Relaxed structures from a DFT study of the aqueous equilibrium [FeCl2(H2O)4] ⇌ [FeCl2(OH)(H2O)]⁻ + 2 H2O + H⁺

They can include metastable forms and fragments. Learned potentials proposed many of the starting structures.

A dissolved species (2 Cl, 1 Fe, 6 H and 3 O atoms, quintet), relaxed in B3LYP-D4 in a continuum of water:
12
pbc="F F F"
Fe -0.374 -0.234 -0.153
Cl -1.49 0.921 -1.874
Cl -1.002 -2.266 0.75
O 1.357 0.674 0.658
O 1.057 -1.057 -1.637
O -1.444 1.027 1.336
H 1.654 -1.745 -1.302
H -2.385 1.145 1.132
H 1.267 1.503 1.155
H -1.42 0.702 2.251
H 0.634 -1.445 -2.419
H 2.147 0.773 0.103

A dissolved species (2 Cl, 1 Fe, 8 H and 4 O atoms, quintet), relaxed in B3LYP-D4 in a continuum of water:
15
pbc="F F F"
Fe 0.058 -0.003 0.246
Cl 0.584 -1.363 2.127
Cl -0.508 1.385 -1.682
O -1.302 1.283 1.462
O -1.671 -1.307 -0.326
O 1.426 -1.157 -1.097
O 1.723 1.412 0.691
H -1.418 -2.229 -0.492
H 1.731 2.117 0.022
H -1.697 1.955 0.882
H 1.367 -0.826 -2.008
H -2.057 0.814 1.853
H -2.051 -0.996 -1.164
H 2.608 1.014 0.645
H 1.208 -2.101 -1.158

A dissolved species (2 Cl, 1 Fe, 4 H and 2 O atoms, quintet), relaxed in B3LYP-D4 in a continuum of water:
9
pbc="F F F"
Fe 0.902 0.008 -0.236
Cl 1.728 -2.105 -0.093
Cl 2.103 1.834 -0.857
O -0.923 0.009 -1.287
O -0.186 0.467 1.51
H -1.73 -0.253 -0.813
H -0.968 -0.423 -2.156
H 0.197 0.248 2.375
H -1.123 0.215 1.558

A dissolved species (2 Cl, 1 Fe, 6 H and 3 O atoms, quintet), relaxed in B3LYP-D4 in a continuum of water:
12
pbc="F F F"
Fe -0.468 -0.22 -0.234
Cl -1.991 0.642 -1.738
Cl -0.521 -2.324 0.831
O 1.175 1.016 0.272
O 0.877 -1.115 -1.761
O -1.395 0.702 1.564
H 1.694 -0.628 -1.958
H -1.699 1.617 1.447
H 2.067 0.76 -0.012
H -2.167 0.219 1.899
H 1.166 -2.004 -1.496
H 1.262 1.336 1.185

A dissolved species (2 Cl, 1 Fe, 6 H and 3 O atoms, quintet), relaxed in B3LYP-D4 in a continuum of water:
12
pbc="F F F"
Fe 0.409 0.524 -0.149
Cl 1.404 1.507 -1.979
Cl 0.614 1.236 2.101
O 2.02 -0.945 0.26
O -0.788 -1.174 -0.562
O -1.489 1.665 -0.247
H -2.274 1.203 -0.584
H -0.511 -2.048 -0.242
H 2.249 -0.971 1.204
H -1.743 2.003 0.627
H -1.75 -1.131 -0.437
H 1.859 -1.868 0.007

A dissolved species with 12 outer waters (2 Cl, 1 Fe, 30 H and 15 O atoms, quintet), relaxed in B3LYP-D4 in a continuum of water:
48
pbc="F F F"
Fe -1.185 -0.034 -1.371
Cl -2.564 0.662 -3.135
Cl -1.693 -2.127 -0.235
O 0.499 0.956 -0.584
O 0.277 -1.011 -2.671
O -2.273 1.018 0.177
H 1.11 -0.491 -2.726
H -2.339 1.999 0.068
H 1.294 1.011 -1.17
H -3.166 0.685 0.456
H 0.548 -1.916 -2.372
H 0.447 1.771 -0.013
O -3.245 -0.438 3.583
H -3.579 0.037 4.359
H -2.393 0.007 3.355
O -2.109 3.718 -0.148
H -1.985 3.824 -1.127
H -2.795 4.35 0.114
O 2.819 -2.614 0.114
H 3.238 -3.279 0.71
H 2.211 -2.078 0.677
O 2.492 0.623 -2.356
H 3.26 0.106 -1.988
H 2.86 1.263 -2.982
O 0.921 -1.044 1.389
H 0.14 -1.546 1.08
H 0.962 -0.304 0.744
O 0.25 3.021 1.116
H -0.576 3.407 0.745
H -0.061 2.442 1.84
O 4.418 -0.931 -1.29
H 3.888 -1.557 -0.731
H 4.997 -0.463 -0.669
O -0.977 0.814 2.604
H -0.269 0.156 2.454
H -1.424 0.869 1.724
O -1.738 3.735 -2.831
H -0.803 3.838 -3.069
H -1.94 2.792 -3.014
O 4.043 -4.523 1.693
H 3.403 -5.114 2.119
H 4.545 -4.139 2.429
O 0.863 -3.477 -1.632
H 1.6 -3.256 -1.011
H 0.054 -3.363 -1.095
O -4.57 0.031 1.212
H -5.26 0.699 1.343
H -4.194 -0.133 2.113

A dissolved species with 12 outer waters (2 Cl, 1 Fe, 32 H and 16 O atoms, quintet), relaxed in B3LYP-D4 in a continuum of water:
51
pbc="F F F"
Fe 1.326 -0.251 -0.213
Cl 2.248 -1.854 1.559
Cl 0.417 1.454 -1.926
O 0.46 0.96 1.383
O -0.478 -1.385 -0.47
O 2.281 -1.494 -1.731
O 3.149 0.852 -0.16
H -0.516 -2.215 0.068
H 3.01 1.819 -0.321
H -0.329 1.491 1.122
H 1.917 -1.384 -2.648
H 0.214 0.446 2.2
H -0.717 -1.645 -1.4
H 3.585 0.811 0.729
H 2.256 -2.445 -1.542
O -4.468 0.216 -1.556
H -3.92 0.062 -0.747
H -4.972 1.023 -1.369
O -1.609 2.411 0.334
H -1.156 2.388 -0.534
H -1.708 3.348 0.563
O 1.109 -0.925 -4.1
H 0.273 -1.398 -3.88
H 0.935 -0.016 -3.793
O -2.244 -1.865 2.737
H -2.523 -1.23 2.039
H -1.735 -2.545 2.247
O 2.501 3.513 -0.377
H 2.307 3.514 0.586
H 1.656 3.287 -0.806
O 4.019 0.799 2.442
H 3.488 -0.001 2.608
H 3.412 1.55 2.628
O -1.214 -1.939 -3.014
H -1.768 -2.708 -3.217
H -1.768 -1.131 -3.193
O -2.386 0.453 -3.326
H -1.655 0.9 -2.857
H -3.15 0.462 -2.699
O -2.748 -0.15 0.554
H -2.492 0.79 0.649
H -1.957 -0.559 0.129
O 0.045 -0.57 3.547
H -0.8 -1.046 3.345
H 0.745 -1.165 3.214
O 2.146 2.889 2.337
H 1.473 2.218 2.06
H 1.736 3.395 3.054
O -0.444 -3.476 1.262
H -0.427 -4.398 0.965
H 0.477 -3.256 1.516

A dissolved species (2 Cl, 1 Fe, 3 H and 2 O atoms, charge -1, quintet), relaxed in B3LYP-D4 in a continuum of water:
8
pbc="F F F"
Fe 0.072 -0.71 -0.37
Cl -1.59 -1.469 -1.827
Cl 2.166 -0.454 -1.425
O 0.028 -1.339 1.434
O -0.426 1.398 -0.222
H -1.248 1.618 0.246
H 0.745 -1.02 2.002
H 0.253 1.976 0.163

A dissolved species (2 Cl, 1 Fe, 5 H and 3 O atoms, charge -1, quintet), relaxed in B3LYP-D4 in a continuum of water:
11
pbc="F F F"
Fe 0.006 -0.073 0.091
Cl -1.924 -0.512 -1.268
Cl 2.016 0.451 -1.112
O -0.035 -0.174 2.017
O 0.552 -2.276 -0.049
O -0.53 2.149 0.021
H -0.086 -2.714 -0.636
H 0.167 2.598 -0.485
H -0.243 0.665 2.452
H -1.329 2.236 -0.525
H 1.405 -2.349 -0.509

A dissolved species (2 Cl, 1 Fe, 1 H and 1 O atoms, charge -1, quintet), relaxed in B3LYP-D4 in a continuum of water:
5
pbc="F F F"
Fe -0.392 -0.076 0.074
Cl -1.75 -1.784 0.701
Cl -1.316 1.951 -0.346
O 1.447 -0.413 -0.074
H 2.011 0.323 -0.355

A dissolved species (2 Cl, 1 Fe, 3 H and 2 O atoms, charge -1, quintet), relaxed in B3LYP-D4 in a continuum of water:
8
pbc="F F F"
Fe 0.005 -0.04 -0.793
Cl 0.563 -2.282 -1.231
Cl -1.91 0.647 -1.954
O 1.391 1.255 -0.555
O -0.826 -0.299 1.198
H 2.203 0.92 -0.147
H -0.237 -0.697 1.859
H -1.19 0.496 1.622

A dissolved species (2 Cl, 1 Fe, 5 H and 3 O atoms, charge -1, quintet), relaxed in B3LYP-D4 in a continuum of water:
11
pbc="F F F"
Fe 0.143 0.624 -0.147
Cl 0.45 0.923 -2.492
Cl -0.946 2.75 0.513
O 1.487 0.555 1.242
O -1.794 -0.296 0.15
O 0.77 -1.61 -0.638
H 1.552 -1.86 -0.12
H -2.388 0.27 0.67
H 1.46 1.335 1.815
H 1.095 -1.517 -1.549
H -1.83 -1.176 0.558

A dissolved species (2 Cl, 1 Fe, 5 H and 3 O atoms, charge -1, quintet), relaxed in B3LYP-D4 in a continuum of water:
11
pbc="F F F"
Fe -0.127 -0.012 -0.01
Cl -1.201 -0.938 1.924
Cl -1.289 1.803 -1.057
O 0.837 1.544 1.391
O -1.178 -1.501 -1.356
O 1.591 -0.644 -0.639
H -0.952 -2.424 -1.159
H 0.448 2.4 1.146
H 2.344 -0.202 -0.223
H 0.491 1.359 2.279
H -0.965 -1.385 -2.295

A dissolved species (2 Cl, 1 Fe, 5 H and 3 O atoms, charge -1, quintet), relaxed in B3LYP-D4 in a continuum of water:
11
pbc="F F F"
Fe -0.212 0.244 0.011
Cl -0.109 1.87 1.767
Cl -2.243 0.204 -1.252
O 1.281 -0.931 -0.388
O -1.1 -1.264 1.489
O 0.651 1.765 -1.463
H -0.512 -1.454 2.238
H 1.558 2.034 -1.244
H 1.268 -1.756 0.117
H -1.288 -2.129 1.092
H 0.707 1.417 -2.367

A dissolved species with 12 outer waters (2 Cl, 1 Fe, 29 H and 15 O atoms, charge -1, quintet), relaxed in B3LYP-D4 in a continuum of water:
47
pbc="F F F"
Fe -0.328 0.03 -1.475
Cl -2.205 -0.107 -2.992
Cl 1.588 1.147 -2.514
O -0.396 -0.681 0.354
O 0.513 -1.889 -2.148
O -1.038 2.033 -0.668
H 0.052 -2.68 -1.767
H -0.236 2.579 -0.476
H -0.814 -0.073 0.986
H -1.561 2.53 -1.345
H 1.446 -1.933 -1.839
O -3.318 -2.824 -1.719
H -3.83 -2.595 -0.928
H -3.032 -1.96 -2.087
O 3.136 -1.502 -1.259
H 2.873 -1.218 -0.347
H 3.104 -0.673 -1.769
O 0.112 3.65 -3.892
H 0.62 2.922 -3.474
H 0.493 4.46 -3.517
O -2.379 3.122 -2.796
H -2.541 2.202 -3.084
H -1.54 3.373 -3.252
O -0.457 -3.015 1.539
H -0.479 -2.11 1.09
H -1.298 -3.084 2.017
O 1.368 3.193 -0.007
H 1.79 2.6 -0.658
H 1.472 2.74 0.859
O 1.686 -2.39 3.26
H 1.402 -1.627 3.813
H 0.886 -2.663 2.756
O 1.326 1.701 2.438
H 1.675 0.904 1.971
H 0.349 1.659 2.318
O -1.426 1.564 1.989
H -1.516 1.884 1.061
H -2.094 2.033 2.509
O -0.871 -3.983 -1.065
H -1.771 -3.634 -1.266
H -0.736 -3.776 -0.113
O 2.143 -0.612 1.132
H 2.172 -1.268 1.865
H 1.192 -0.66 0.814
O 1.099 -0.043 4.697
H 0.18 0.032 4.995
H 1.19 0.64 3.996

A dissolved species with 12 outer waters (2 Cl, 1 Fe, 29 H and 15 O atoms, charge -1, quintet), relaxed in B3LYP-D4 in a continuum of water:
47
pbc="F F F"
Fe -0.088 0.322 -0.807
Cl -1.594 -0.079 -2.656
Cl 2.046 1.145 -1.678
O -0.445 0.112 1.123
O 0.618 -1.761 -0.77
O -0.846 2.424 -0.601
H 0.244 -2.488 -1.333
H -0.435 3.042 -1.258
H -0.704 0.952 1.529
H -1.818 2.444 -0.763
H 1.595 -1.854 -0.724
O 0.483 3.581 1.577
H -0.087 3.15 0.902
H 1.3 3.026 1.584
O -0.223 -5.639 0.076
H -0.117 -4.866 0.688
H 0.639 -6.082 0.077
O 0.65 4.017 -2.237
H 0.955 4.635 -1.528
H 1.31 3.297 -2.239
O -2.956 -2.486 -1.034
H -2.685 -1.694 -1.54
H -2.756 -2.249 -0.097
O -3.492 2.091 -1.295
H -3.152 1.319 -1.795
H -4.047 1.709 -0.597
O -2.236 -1.766 1.542
H -1.599 -0.991 1.421
H -2.883 -1.489 2.207
O -0.689 -3.808 -1.993
H -0.492 -4.539 -1.363
H -1.547 -3.442 -1.672
O 1.93 -0.466 2.134
H 1.86 -0.868 3.011
H 0.989 -0.302 1.813
O 1.382 5.578 -0.073
H 1.043 4.928 0.596
H 0.826 6.364 0.032
O 0.037 -3.353 1.55
H -0.843 -2.964 1.748
H 0.35 -2.777 0.82
O 3.28 -1.453 -0.087
H 2.886 -1.168 0.771
H 3.288 -0.635 -0.617
O 2.779 2.043 1.368
H 2.559 1.172 1.775
H 2.685 1.87 0.411

A dissolved species with 12 outer waters (2 Cl, 1 Fe, 27 H and 14 O atoms, charge -1, quintet), relaxed in B3LYP-D4 in a continuum of water:
44
pbc="F F F"
Fe 0.559 -1.166 -0.385
Cl -0.696 -2.679 -1.673
Cl 2.741 -0.909 -1.244
O 0.486 -1.152 1.561
O -0.464 0.636 -0.776
H -1.398 0.646 -0.421
H 0.714 -2.026 1.934
H -0.015 1.404 -0.318
O -1.917 3.269 1.273
H -1.953 3.457 2.222
H -0.96 3.124 1.075
O 0.653 -3.939 2.305
H -0.263 -3.963 1.943
H 0.557 -4.174 3.24
O -0.349 1.382 -3.413
H -0.482 1.062 -2.488
H -0.533 0.613 -3.974
O 1.794 0.964 2.444
H 1.492 1.159 3.344
H 1.308 0.125 2.175
O -1.894 -3.706 1.15
H -1.601 -3.484 0.242
H -2.085 -2.827 1.56
O -4.103 -5.365 1.186
H -3.889 -6.057 1.828
H -3.309 -4.779 1.176
O -2.867 0.806 0.4
H -2.637 1.679 0.797
H -2.684 0.143 1.108
O 2.335 1.721 -2.984
H 1.38 1.629 -3.23
H 2.522 0.911 -2.461
O 2.431 3.759 -1.154
H 2.447 3.041 -1.837
H 3.346 3.829 -0.841
O -2.07 -1.145 2.172
H -2.192 -1.031 3.126
H -1.075 -1.08 2.005
O 0.67 2.616 0.598
H 1.351 3.069 0.041
H 1.15 2.095 1.292
O 3.95 1.809 -5.228
H 4.177 2.744 -5.343
H 3.372 1.791 -4.428

A dissolved species with 12 outer waters (2 Cl, 1 Fe, 27 H and 14 O atoms, charge -1, quintet), relaxed in B3LYP-D4 in a continuum of water:
44
pbc="F F F"
Fe 1.046 -1.728 0.472
Cl 0.535 -3.838 -0.421
Cl 3.26 -1.133 -0.154
O 0.403 -1.261 2.245
O -0.078 -0.338 -0.608
H -1.059 -0.473 -0.534
H 0.926 -1.676 2.96
H 0.098 0.6 -0.36
O 2.608 1.663 -1.671
H 1.903 1.507 -2.347
H 2.83 0.778 -1.32
O -1.338 2.752 -1.694
H -0.698 2.668 -0.945
H -1.397 3.702 -1.879
O 2.433 -2.148 4.092
H 2.33 -1.958 5.037
H 2.926 -1.372 3.731
O -0.314 -1.152 -3.97
H -0.893 -1.661 -3.347
H -0.74 -1.239 -4.836
O 3.622 0.057 2.864
H 3.665 -0.295 1.953
H 2.807 0.609 2.855
O 0.498 1.447 -3.451
H 0.174 0.527 -3.597
H -0.199 1.886 -2.92
O -3.709 1.664 -0.818
H -4.329 1.657 -1.563
H -2.891 2.095 -1.17
O 0.607 2.237 0.129
H 1.442 2.143 -0.39
H 0.807 1.982 1.064
O -2.245 -1.368 2.338
H -2.54 -0.675 2.947
H -1.241 -1.33 2.361
O -1.841 -2.63 -2.224
H -1.138 -3.076 -1.706
H -2.25 -2.013 -1.575
O -2.716 -0.836 -0.301
H -2.657 -0.993 0.675
H -3.147 0.043 -0.439
O 1.103 1.25 2.621
H 0.639 1.618 3.387
H 0.757 0.307 2.507
